Relaxed structures: P63/mmc Ti2AlC(0001) on P-3m1 PtTe2(0001)

7 cells of Ti2AlC(0001) on 4 of PtTe2(0001), with [41-50] along [11-20]; the film is strained by +0.1% and +0.1% in the plane and −0.1% along its normal. The learned potential PET-MAD placed the film on the substrate, for up to three pairs of terminations. DFT then relaxed up to 6 Å on each side of the interface, with the rest of the substrate held and the rest of the film rigid, and the same atoms of each slab alone.

The interface (14 Al, 14 C, 12 Pt, 24 Te and 28 Ti atoms), relaxed in r2SCAN+rVV10:
92
Lattice="8.0849 0 0 -4.0424 7.0017 0 0 0 40.32" pbc="T T F"
Te 2.017 1.163 6.602
Te 6.059 1.163 6.602
Te -0.004 4.663 6.602
Te 4.038 4.663 6.602
Pt 2.018 3.496 7.984
Pt 6.06 3.496 7.984
Pt -0.003 6.997 7.984
Pt 4.039 6.997 7.984
Te -0.004 2.33 9.343
Te 4.038 2.33 9.343
Te -2.026 5.831 9.343
Te 2.017 5.831 9.343
Te 2.021 1.167 11.992
Te 6.064 1.167 11.992
Te 0 4.668 11.992
Te 4.042 4.668 11.992
Pt 0 0 13.355
Pt 4.042 0 13.355
Pt -2.021 3.501 13.355
Pt 2.021 3.501 13.355
Te 0 2.334 14.718
Te 4.042 2.334 14.718
Te -2.021 5.835 14.718
Te 2.021 5.835 14.718
Te -0.134 4.789 17.149
Te 6.214 1.215 17.187
Te 3.991 4.533 17.172
Te 2.008 1.182 17.323
Pt 4.112 0.018 18.46
Pt 1.954 3.578 18.457
Pt 4.022 6.947 18.489
Pt 6.061 3.502 18.59
Te 2.03 5.824 20.117
Te 4.366 2.061 20.174
Te 0.104 2.705 20.171
Te -2.36 5.721 20.153
Ti -1.992 3.496 22.305
Ti 5.499 0.492 22.404
Ti 0.905 4.486 22.411
Ti 3.782 5.506 22.41
Ti 0.336 1.467 22.476
Ti 3.157 2.503 22.467
Ti -1.396 6.526 22.468
C 6.664 1.835 23.501
C 4.363 3.833 23.502
C -0.84 4.825 23.5
C 3.794 0.854 23.572
C 1.442 2.833 23.587
C 2.049 5.833 23.561
C -3.136 6.808 23.576
Ti 7.236 0.163 24.7
Ti 2.048 1.163 24.732
Ti 4.951 2.181 24.685
Ti -0.289 3.174 24.693
Ti 2.625 4.17 24.704
Ti -2.567 5.139 24.689
Ti 0.316 6.159 24.7
Al 5.51 0.485 26.969
Al 0.313 1.485 26.969
Al 3.2 2.486 26.969
Al -1.997 3.486 26.969
Al 0.89 4.486 26.969
Al 3.778 5.486 26.969
Al -1.42 6.487 26.969
Ti 7.245 0.151 29.217
Ti 2.048 1.151 29.217
Ti 4.935 2.151 29.217
Ti -0.262 3.151 29.217
Ti 2.626 4.152 29.217
Ti -2.572 5.152 29.217
Ti 0.316 6.152 29.217
C 3.781 0.817 30.362
C 6.668 1.817 30.362
C 1.471 2.818 30.362
C 4.358 3.818 30.362
C -0.839 4.818 30.362
C 2.049 5.818 30.362
C -3.149 6.819 30.362
Ti 5.513 0.484 31.524
Ti 0.316 1.484 31.524
Ti 3.203 2.484 31.524
Ti -1.994 3.485 31.524
Ti 0.894 4.485 31.524
Ti 3.781 5.485 31.524
Ti -1.417 6.485 31.524
Al 7.25 0.156 33.756
Al 2.053 1.156 33.756
Al 4.94 2.156 33.756
Al -0.257 3.157 33.756
Al 2.63 4.157 33.756
Al -2.567 5.157 33.756
Al 0.32 6.157 33.756

The strained slab of P63/mmc Ti2AlC(0001) alone (14 Al, 14 C and 28 Ti atoms), relaxed in r2SCAN+rVV10:
56
Lattice="8.0849 0 0 -4.0424 7.0017 0 0 0 25.6" pbc="T T F"
Ti 5.501 0.525 7.123
Ti 0.304 1.525 7.123
Ti 3.191 2.526 7.123
Ti -2.006 3.526 7.123
Ti 0.881 4.526 7.123
Ti 3.769 5.526 7.123
Ti -1.428 6.527 7.123
C 3.768 0.856 8.243
C 6.656 1.856 8.243
C 1.459 2.856 8.243
C 4.346 3.857 8.243
C -0.851 4.857 8.243
C 2.036 5.857 8.243
C -3.161 6.857 8.243
Ti 7.234 0.187 9.414
Ti 2.037 1.188 9.414
Ti 4.924 2.188 9.414
Ti -0.273 3.188 9.414
Ti 2.615 4.188 9.414
Ti -2.583 5.188 9.414
Ti 0.304 6.189 9.414
Al 5.498 0.51 11.684
Al 0.3 1.511 11.684
Al 3.188 2.511 11.684
Al -2.01 3.511 11.684
Al 0.878 4.511 11.684
Al 3.765 5.512 11.684
Al -1.432 6.512 11.684
Ti 7.233 0.176 13.931
Ti 2.035 1.176 13.931
Ti 4.923 2.177 13.931
Ti -0.274 3.177 13.931
Ti 2.613 4.177 13.931
Ti -2.584 5.177 13.931
Ti 0.303 6.178 13.931
C 3.768 0.843 15.077
C 6.656 1.843 15.077
C 1.459 2.843 15.077
C 4.346 3.843 15.077
C -0.851 4.843 15.077
C 2.036 5.844 15.077
C -3.161 6.844 15.077
Ti 5.501 0.509 16.238
Ti 0.303 1.509 16.238
Ti 3.191 2.51 16.238
Ti -2.006 3.51 16.238
Ti 0.881 4.51 16.238
Ti 3.768 5.51 16.238
Ti -1.429 6.511 16.238
Al 7.237 0.181 18.47
Al 2.04 1.182 18.47
Al 4.928 2.182 18.47
Al -0.27 3.182 18.47
Al 2.618 4.182 18.47
Al -2.58 5.183 18.47
Al 0.308 6.183 18.47
